Relaxed crystal structures

MnIn4Cr3O14 (R-3), relaxed in r2SCAN+U:
{"group": "R-3", "cell": {"a": 6.945, "c": 16.741}, "sites": [["Mn", "3a", 0, 0, 0], ["Cr", "9d", 0.5, 0, 0.5], ["In", "3b", 0, 0, 0.5], ["In", "9e", 0.5, 0, 0], ["O", "6c", 0, 0, 0.3729], ["O", "18f", 0.1438, 0.2758, 0.1941], ["O", "18f", 0.8473, 0.1178, 0.0568]]}

MnCrO4 (I41/a), relaxed in r2SCAN+U:
{"group": "I4_1/a", "origin": 2, "cell": {"a": 8.796, "c": 5.815}, "sites": [["Cr", "8c", 0, 0, 0], ["Mn", "8d", 0, 0, 0.5], ["O", "16f", 0.1496, 0.1516, 0.9964], ["O", "16f", 0.1536, 0.1511, 0.5018]]}

MnCrO4 (I41/a), relaxed in r2SCANh:
{"group": "I4_1/a", "origin": 2, "cell": {"a": 8.749, "c": 5.776}, "sites": [["Cr", "8c", 0, 0, 0], ["Mn", "8d", 0, 0, 0.5], ["O", "16f", 0.1493, 0.1514, 0.995], ["O", "16f", 0.1537, 0.1511, 0.5021]]}

MnCr2O6 (P21), relaxed in r2SCAN+U:
{"group": "P2_1", "cell": {"a": 5.281, "b": 4.395, "c": 7.314, "beta": 86.2}, "sites": [["Mn", "2a", 0.9151, 0, 0.8336], ["Cr", "2a", 0.5839, 0.001, 0.1666], ["Cr", "2a", 0.2507, 0.0011, 0.5006], ["O", "2a", 0.1209, 0.3013, 0.9366], ["O", "2a", 0.7095, 0.7005, 0.7312], ["O", "2a", 0.7891, 0.2996, 0.2666], ["O", "2a", 0.38, 0.6994, 0.0672], ["O", "2a", 0.4511, 0.3008, 0.6016], ["O", "2a", 0.0494, 0.6971, 0.397]]}
